Relaxed crystal structures

Nb9O (Im-3m), relaxed in r2SCAN:
{"group": "Im-3m", "cell": {"a": 10.053}, "sites": [["Nb", "2a", 0, 0, 0], ["Nb", "12e", 0.2984, 0, 0], ["Nb", "24h", 0, 0.3378, 0.3378], ["Nb", "16f", 0.1703, 0.1703, 0.1703], ["O", "6b", 0, 0.5, 0.5]]}

Nb9O (P-3m1), relaxed in r2SCAN:
{"group": "P-3m1", "cell": {"a": 14.159, "c": 2.928}, "sites": [["Nb", "1a", 0, 0, 0], ["Nb", "6g", 0.334, 0, 0], ["Nb", "2d", "1/3", "2/3", 0.0677], ["Nb", "6i", 0.1094, 0.8906, 0.3568], ["Nb", "6i", 0.4369, 0.5631, 0.4782], ["Nb", "6i", 0.7794, 0.2206, 0.2608], ["O", "3e", 0.5, 0, 0]]}

Nb6O (P42/mnm), relaxed in r2SCAN:
{"group": "P4_2/mnm", "cell": {"a": 4.893, "c": 9.702}, "sites": [["Nb", "4g", 0.2894, 0.7106, 0], ["Nb", "8j", 0.2382, 0.2382, 0.167], ["O", "2a", 0, 0, 0]]}

Nb6O (C2/m), relaxed in r2SCAN:
{"group": "C2/m", "cell": {"a": 4.896, "b": 9.68, "c": 4.883, "beta": 96.1}, "sites": [["Nb", "4i", 0.2865, 0, 0.7164], ["Nb", "8j", 0.2416, 0.1653, 0.2432], ["O", "2a", 0, 0, 0]]}

Nb6O (Fddd), relaxed in r2SCAN:
{"group": "Fddd", "origin": 1, "cell": {"a": 7.271, "b": 6.542, "c": 19.351}, "sites": [["Nb", "16e", 0.2851, 0, 0], ["Nb", "32h", 0.0005, 0.2424, 0.0826], ["O", "8a", 0, 0, 0]]}

Nb6O (Fddd), relaxed in PBEsol:
{"group": "Fddd", "origin": 1, "cell": {"a": 7.22, "b": 6.474, "c": 19.18}, "sites": [["Nb", "16e", 0.285, 0, 0], ["Nb", "32h", 0.0001, 0.2425, 0.0828], ["O", "8a", 0, 0, 0]]}

Nb6O (C2/m), relaxed in PBEsol:
{"group": "C2/m", "cell": {"a": 4.85, "b": 9.588, "c": 4.85, "beta": 96.31}, "sites": [["Nb", "4i", 0.2864, 0, 0.7168], ["Nb", "8j", 0.2415, 0.1658, 0.2434], ["O", "2a", 0, 0, 0]]}

Nb4O (I4/mmm), relaxed in r2SCAN:
{"group": "I4/mmm", "cell": {"a": 4.532, "c": 7.512}, "sites": [["Nb", "4c", 0, 0.5, 0], ["Nb", "4e", 0, 0, 0.2788], ["O", "2a", 0, 0, 0]]}

Nb8O (Fmmm), relaxed in r2SCAN:
{"group": "Fmmm", "cell": {"a": 7.154, "b": 6.574, "c": 12.892}, "sites": [["Nb", "8g", 0.2854, 0, 0], ["Nb", "16m", 0, 0.2435, 0.1262], ["Nb", "8d", 0.25, 0, 0.25], ["O", "4a", 0, 0, 0]]}

Nb6O (P-1), relaxed in r2SCAN:
{"group": "P-1", "cell": {"a": 4.858, "b": 5.473, "c": 5.871, "alpha": 57.26, "beta": 85.89, "gamma": 111.37}, "sites": [["Nb", "2i", 0.3819, 0.186, 0.1004], ["Nb", "2i", 0.6785, 0.8366, 0.406], ["Nb", "2i", 0.0081, 0.4938, 0.7543], ["O", "1a", 0, 0, 0]]}

Nb6O (Pmma), relaxed in r2SCAN:
{"group": "Pmma", "cell": {"a": 17.214, "b": 4.511, "c": 2.923}, "sites": [["Nb", "2a", 0, 0, 0], ["Nb", "4j", 0.0797, 0.5, 0.3222], ["Nb", "4i", 0.1559, 0, 0.6178], ["Nb", "2f", 0.25, 0.5, 0.0688], ["O", "2e", 0.25, 0, 0.1182]]}
